Relaxed structures: In0.375Ga0.625As0.0625Sb0.9375/AlAs0.25Sb0.75 on In0.125Al0.875Sb(001)

Each layer is strained to the substrate's lattice, and an alloy is one quasirandom cell.

A superlattice of the two layers (Al24As8Ga13In11Sb40), relaxed in r2SCAN:
96
Lattice="8.7823 0 0 0 8.7823 0 0 0 36.3986" pbc="T T T"
In 8.757 4.339 0.738
Ga 4.405 4.4 0.739
In 8.714 0.047 0.792
In 4.438 8.773 0.843
Sb 2.3 4.414 2.28
Sb 6.468 4.408 2.416
Sb 2.178 8.763 2.419
Sb 6.579 8.772 2.612
In 2.234 2.242 3.991
Ga 6.53 2.252 3.993
In 2.31 6.543 4.075
Ga 6.475 6.536 4.073
Sb 8.688 2.312 5.518
Sb 8.695 6.479 5.535
Sb 4.474 2.197 5.639
As 4.488 6.574 5.616
Ga 4.431 4.488 7.035
Ga 4.441 8.675 7.036
In 8.765 0.007 7.1
Ga 8.756 4.393 7.114
Sb 2.218 4.409 8.546
Sb 6.574 4.407 8.594
Sb 2.324 8.763 8.648
Sb 6.482 8.765 8.695
Ga 2.254 2.233 10.108
Ga 6.542 2.23 10.111
Ga 2.236 6.547 10.13
Ga 6.557 6.55 10.13
Sb 8.772 2.201 11.562
Sb 8.77 6.579 11.553
Sb 4.414 2.31 11.676
Sb 4.415 6.476 11.67
In 4.425 0.001 13.238
Ga 4.448 4.396 13.297
In 8.717 4.41 13.294
In 8.718 8.761 13.274
Sb 2.293 4.427 14.783
Sb 2.201 8.749 14.864
Sb 6.479 4.412 15.023
Sb 6.545 8.759 15.045
In 2.207 2.222 16.443
Ga 6.551 2.183 16.506
In 2.325 6.563 16.567
Ga 6.452 6.601 16.614
Sb 8.709 2.19 18.047
Sb 8.711 6.592 18.041
Sb 4.446 2.181 18.098
As 4.461 6.609 18.156
Al 8.752 4.401 19.516
Al 4.42 4.48 19.483
Al 4.318 8.705 19.564
Al 0.08 8.772 19.567
Sb 2.193 4.399 20.968
Sb 6.588 4.394 21.041
As 2.187 8.775 20.956
Sb 6.6 8.774 21.009
Al 2.115 2.092 22.395
Al 2.18 6.696 22.381
Al 6.685 2.179 22.524
Al 6.595 6.597 22.518
As 0.036 2.173 23.855
Sb 4.369 2.175 23.877
Sb 0.033 6.6 23.969
Sb 4.355 6.605 23.954
Al 0.009 0.142 25.336
Al 0.024 4.242 25.313
Al 4.385 0.036 25.437
Al 4.37 4.353 25.408
Sb 2.171 0.065 26.897
Sb 6.612 0.063 26.888
Sb 2.171 4.323 26.897
Sb 6.611 4.328 26.889
Al 2.174 6.587 28.296
Al 6.607 6.602 28.324
Al 2.19 2.191 28.496
Al 6.588 2.176 28.513
As 0.02 2.168 29.808
As 4.366 2.175 29.797
Sb 0.019 6.609 29.832
Sb 4.37 6.602 29.815
Al 0.016 4.268 31.149
Al 4.372 4.251 31.174
Al 0.102 0.121 31.26
Al 4.278 0.138 31.253
Sb 6.601 4.319 32.636
As 2.19 0.081 32.683
Sb 6.58 0.069 32.654
Sb 2.177 4.343 32.686
Al 6.569 6.582 34.041
Al 2.206 6.706 34.011
Al 2.1 2.109 34.192
Al 6.698 2.197 34.244
Sb 8.775 6.612 35.491
As 0.006 2.167 35.587
Sb 4.4 2.248 35.618
Sb 4.392 6.539 35.562
